Relaxed structures: Fm-3m Ag(111) on R-3m B6P(0001)

13 cells of Ag(111) on 3 of B6P(0001), with [3-41] along [1-100]; the film is strained by −0.6% and −0.6% in the plane and +0.6% along its normal. The learned potential PET-MAD placed the film on the substrate, for up to three pairs of terminations. DFT then relaxed up to 6 Å on each side of the interface, with the rest of the substrate held and the rest of the film rigid, and the same atoms of each slab alone.

The interface (Ag65B180P30), relaxed in r2SCAN+rVV10:
275
Lattice="0 10.3443 0 -8.9584 -5.1722 0 0 0 43.2" pbc="T T F"
B -6.779 -0.464 6.763
B -5.162 -0.464 6.759
B -0.807 -0.464 6.763
B -5.973 0.937 6.766
B -0.001 0.937 6.766
B -8.148 4.709 6.759
B -3.793 4.708 6.763
B -2.175 4.709 6.759
B -2.987 6.109 6.766
P -2.987 1.721 6.919
P -5.973 6.893 6.919
P -0.001 6.893 6.919
B -7.486 -4.32 7.661
B -5.97 -1.703 7.656
B -7.446 0.851 7.663
B -4.499 0.852 7.661
B -1.473 0.851 7.663
B -8.956 3.469 7.656
B -2.984 3.469 7.656
B -4.46 6.023 7.663
B -1.513 6.024 7.661
B -7.398 -0.824 8.317
B -4.546 -0.824 8.315
B -1.426 -0.824 8.317
B -5.973 1.648 8.323
B -0.001 1.648 8.323
B -7.532 4.348 8.315
B -4.412 4.348 8.317
B -1.56 4.348 8.315
B -2.987 6.82 8.323
P -2.987 -1.723 8.867
P -5.973 3.45 8.867
P 0 3.45 8.867
B -5.971 -1.079 9.353
B -6.905 0.537 9.357
B -5.04 0.535 9.356
B -0.933 0.537 9.357
B -2.985 4.093 9.353
B -8.026 5.707 9.356
B -3.919 5.709 9.357
B -2.054 5.707 9.356
B 0.001 9.265 9.353
B -6.919 -3.995 10.52
B -5.973 -2.359 10.518
B -8.014 1.177 10.519
B -3.933 1.177 10.52
B -2.042 1.177 10.519
B -2.987 2.813 10.518
B -5.028 6.349 10.519
B -0.947 6.349 10.52
B -0.001 7.985 10.518
P -2.986 -1.725 11.095
P -5.972 3.447 11.095
P 0 3.447 11.095
B -7.367 -2.643 11.566
B -4.577 -2.643 11.566
B -2.986 0.114 11.566
B -7.564 2.529 11.566
B -4.381 2.529 11.566
B -1.591 2.529 11.566
B -5.972 5.286 11.566
B 0 5.286 11.566
B -1.395 7.702 11.566
B -7.367 -4.253 12.239
B -5.972 -1.837 12.239
B -7.564 0.919 12.239
B -4.381 0.919 12.239
B -1.591 0.919 12.239
B -2.986 3.335 12.239
B -4.577 6.091 12.239
B -1.395 6.091 12.239
B 0 8.507 12.239
P -5.972 0 12.753
P 0 0 12.753
P -2.986 5.172 12.753
B -6.91 -2.907 13.291
B -5.035 -2.907 13.291
B -2.986 0.642 13.291
B -8.021 2.265 13.291
B -3.924 2.265 13.291
B -2.049 2.265 13.291
B -5.972 5.814 13.291
B 0 5.814 13.291
B -0.938 7.438 13.291
B -8.021 -2.265 14.453
B -3.924 -2.265 14.453
B -2.986 -0.642 14.453
B -6.91 2.907 14.453
B -5.035 2.907 14.453
B -0.938 2.907 14.453
B -5.972 4.531 14.453
B 0 4.531 14.453
B -2.049 8.079 14.453
P -5.972 0 14.991
P 0 0 14.991
P -2.986 5.172 14.991
B -7.564 -0.919 15.504
B -4.381 -0.919 15.504
B -1.591 -0.919 15.504
B -5.972 1.838 15.504
B 0 1.837 15.504
B -7.367 4.253 15.504
B -4.577 4.253 15.504
B -1.395 4.253 15.504
B -2.986 7.01 15.504
B -7.564 -2.529 16.177
B -4.381 -2.529 16.177
B -2.986 -0.114 16.177
B -7.367 2.643 16.177
B -4.577 2.643 16.177
B -1.395 2.643 16.177
B -5.972 5.059 16.177
B 0 5.059 16.177
B -1.591 7.815 16.177
P -5.972 -3.448 16.69
P -2.986 1.724 16.69
P 0 6.896 16.69
B -8.021 -1.183 17.228
B -3.924 -1.183 17.228
B -2.049 -1.183 17.228
B -5.972 2.365 17.228
B 0 2.366 17.228
B -6.91 3.989 17.228
B -5.035 3.989 17.228
B -0.938 3.989 17.228
B -2.986 7.538 17.228
B -6.91 -0.541 18.39
B -5.035 -0.541 18.39
B -0.938 -0.541 18.39
B -5.972 1.083 18.39
B 0 1.083 18.39
B -8.021 4.631 18.39
B -3.924 4.631 18.39
B -2.049 4.631 18.39
B -2.986 6.255 18.39
P -5.972 -3.448 18.928
P -2.986 1.724 18.928
P 0 6.896 18.928
B -7.564 -4.367 19.442
B -5.972 -1.611 19.442
B -7.367 0.805 19.442
B -4.577 0.805 19.442
B -1.395 0.805 19.442
B -2.986 3.562 19.442
B -4.381 5.977 19.442
B -1.591 5.977 19.442
B 0 8.734 19.442
B -7.367 -0.805 20.115
B -4.577 -0.805 20.115
B -1.395 -0.805 20.115
B -5.972 1.611 20.115
B 0 1.611 20.115
B -7.564 4.367 20.115
B -4.381 4.367 20.115
B -1.591 4.367 20.115
B -2.986 6.783 20.115
P -8.957 -1.724 20.62
P -2.987 -1.723 20.619
P -5.973 3.447 20.62
B -8.021 -4.63 21.165
B -5.972 -1.082 21.173
B -6.909 0.541 21.172
B -5.037 0.54 21.172
B -0.939 0.54 21.165
B -8.956 4.088 21.166
B -2.988 4.089 21.164
B -3.923 5.715 21.165
B -2.047 5.712 21.166
B -6.906 -3.986 22.328
B -5.971 -2.371 22.341
B -8.026 1.185 22.34
B -3.919 1.184 22.339
B -2.055 1.182 22.328
B -8.955 2.802 22.33
B -2.988 2.803 22.326
B -5.036 6.36 22.328
B -0.931 6.354 22.329
P -8.949 -1.723 22.855
P -2.991 -1.721 22.855
P -5.973 3.441 22.856
B -7.376 -2.64 23.398
B -2.986 0.1 23.395
B -7.553 2.534 23.4
B -4.392 2.538 23.389
B -1.57 2.539 23.366
B -5.969 5.263 23.369
B 0 5.27 23.389
B -4.564 7.708 23.39
B -1.413 7.711 23.371
B -1.551 0.904 24.018
B -2.978 3.371 24.02
B -7.393 6.062 24.018
B -4.546 6.069 24.024
B -1.427 6.076 24.026
B -0.009 8.543 24.022
B -5.968 -1.819 24.062
B -7.548 0.901 24.058
B -4.402 0.911 24.058
P -5.972 -0.002 24.649
P -8.955 5.17 24.618
P -2.983 5.171 24.625
B -2.101 2.233 25
B -5.97 5.873 25.006
B -0.887 7.407 25.01
B -6.849 -2.978 25.075
B -2.961 0.728 25.07
B -8.114 2.24 25.076
B -3.83 2.248 25.056
B -0.028 5.888 25.065
B -5.085 7.372 25.068
Ag -6.868 3.267 26.736
Ag -8.285 -2.326 26.751
Ag -2.727 -0.766 26.779
Ag -4.19 4.033 26.836
Ag -3.411 6.892 26.819
Ag -1.315 4.788 26.855
Ag -5.472 -1.525 26.964
Ag -7.558 0.441 26.971
Ag -4.822 1.277 26.982
Ag -8.949 -5.107 27.084
Ag -2.033 2.053 27.181
Ag -6.205 6.007 27.185
Ag -0.692 7.634 27.184
Ag -2.98 5.241 29.241
Ag -7.1 -1.142 29.317
Ag -4.355 -0.311 29.329
Ag -6.441 1.653 29.318
Ag -7.829 -3.889 29.398
Ag -1.605 0.425 29.396
Ag -3.685 2.469 29.393
Ag -0.898 3.275 29.36
Ag -8.456 3.651 29.391
Ag -5.72 4.417 29.359
Ag -0.226 6.01 29.391
Ag -5.027 7.242 29.379
Ag -2.323 8.02 29.362
Ag -6.649 -2.725 31.724
Ag -3.893 -1.929 31.724
Ag -8.716 -0.736 31.724
Ag -5.96 0.06 31.724
Ag -3.204 0.856 31.724
Ag -0.447 1.652 31.724
Ag -8.027 2.049 31.724
Ag -5.271 2.845 31.724
Ag -2.514 3.641 31.724
Ag -7.338 4.834 31.724
Ag -4.582 5.63 31.724
Ag -1.825 6.426 31.724
Ag -1.136 9.211 31.724
Ag -8.943 -5.115 34.087
Ag -8.254 -2.33 34.087
Ag -5.498 -1.534 34.087
Ag -2.741 -0.739 34.087
Ag -7.565 0.455 34.087
Ag -4.809 1.251 34.087
Ag -2.052 2.047 34.087
Ag -6.876 3.24 34.087
Ag -4.12 4.036 34.087
Ag -1.363 4.832 34.087
Ag -6.187 6.025 34.087
Ag -3.43 6.821 34.087
Ag -0.674 7.617 34.087
Ag -7.797 -3.92 36.46
Ag -7.108 -1.135 36.46
Ag -4.352 -0.339 36.46
Ag -1.595 0.457 36.46
Ag -6.419 1.65 36.46
Ag -3.663 2.446 36.46
Ag -0.906 3.242 36.46
Ag -8.486 3.64 36.46
Ag -5.73 4.435 36.46
Ag -2.974 5.231 36.46
Ag -0.217 6.027 36.46
Ag -5.041 7.22 36.46
Ag -2.284 8.016 36.46

The strained slab of Fm-3m Ag(111) alone (Ag65), relaxed in r2SCAN+rVV10:
65
Lattice="0 10.3443 0 -8.9584 -5.1722 0 0 0 23.04" pbc="T T F"
Ag -8.936 -5.118 6.785
Ag -8.248 -2.332 6.786
Ag -5.492 -1.54 6.785
Ag -2.736 -0.745 6.785
Ag -7.559 0.452 6.785
Ag -4.803 1.247 6.781
Ag -2.046 2.043 6.783
Ag -6.868 3.237 6.79
Ag -4.112 4.03 6.789
Ag -1.358 4.827 6.781
Ag -6.177 6.02 6.788
Ag -3.424 6.815 6.786
Ag -0.669 7.611 6.791
Ag -7.79 -3.922 9.161
Ag -7.103 -1.14 9.164
Ag -4.348 -0.342 9.162
Ag -1.591 0.456 9.162
Ag -6.413 1.646 9.163
Ag -3.655 2.442 9.164
Ag -0.899 3.241 9.163
Ag -8.481 3.638 9.163
Ag -5.723 4.431 9.169
Ag -2.965 5.229 9.166
Ag -0.21 6.026 9.163
Ag -5.032 7.217 9.163
Ag -2.277 8.014 9.167
Ag -6.65 -2.723 11.523
Ag -3.894 -1.928 11.523
Ag -8.718 -0.734 11.523
Ag -5.961 0.062 11.523
Ag -3.205 0.857 11.523
Ag -0.448 1.653 11.523
Ag -8.028 2.051 11.523
Ag -5.272 2.847 11.523
Ag -2.516 3.642 11.523
Ag -7.339 4.836 11.523
Ag -4.583 5.632 11.523
Ag -1.827 6.428 11.523
Ag -1.137 9.213 11.523
Ag -8.944 -5.113 13.886
Ag -8.255 -2.328 13.886
Ag -5.499 -1.533 13.886
Ag -2.742 -0.737 13.886
Ag -7.566 0.457 13.886
Ag -4.81 1.252 13.886
Ag -2.053 2.048 13.886
Ag -6.877 3.242 13.886
Ag -4.121 4.037 13.886
Ag -1.364 4.833 13.886
Ag -6.188 6.027 13.886
Ag -3.432 6.822 13.886
Ag -0.675 7.618 13.886
Ag -7.798 -3.918 16.259
Ag -7.109 -1.133 16.259
Ag -4.353 -0.337 16.259
Ag -1.597 0.458 16.259
Ag -6.42 1.652 16.259
Ag -3.664 2.447 16.259
Ag -0.907 3.243 16.259
Ag -8.488 3.641 16.259
Ag -5.731 4.437 16.259
Ag -2.975 5.233 16.259
Ag -0.218 6.028 16.259
Ag -5.042 7.222 16.259
Ag -2.286 8.018 16.259
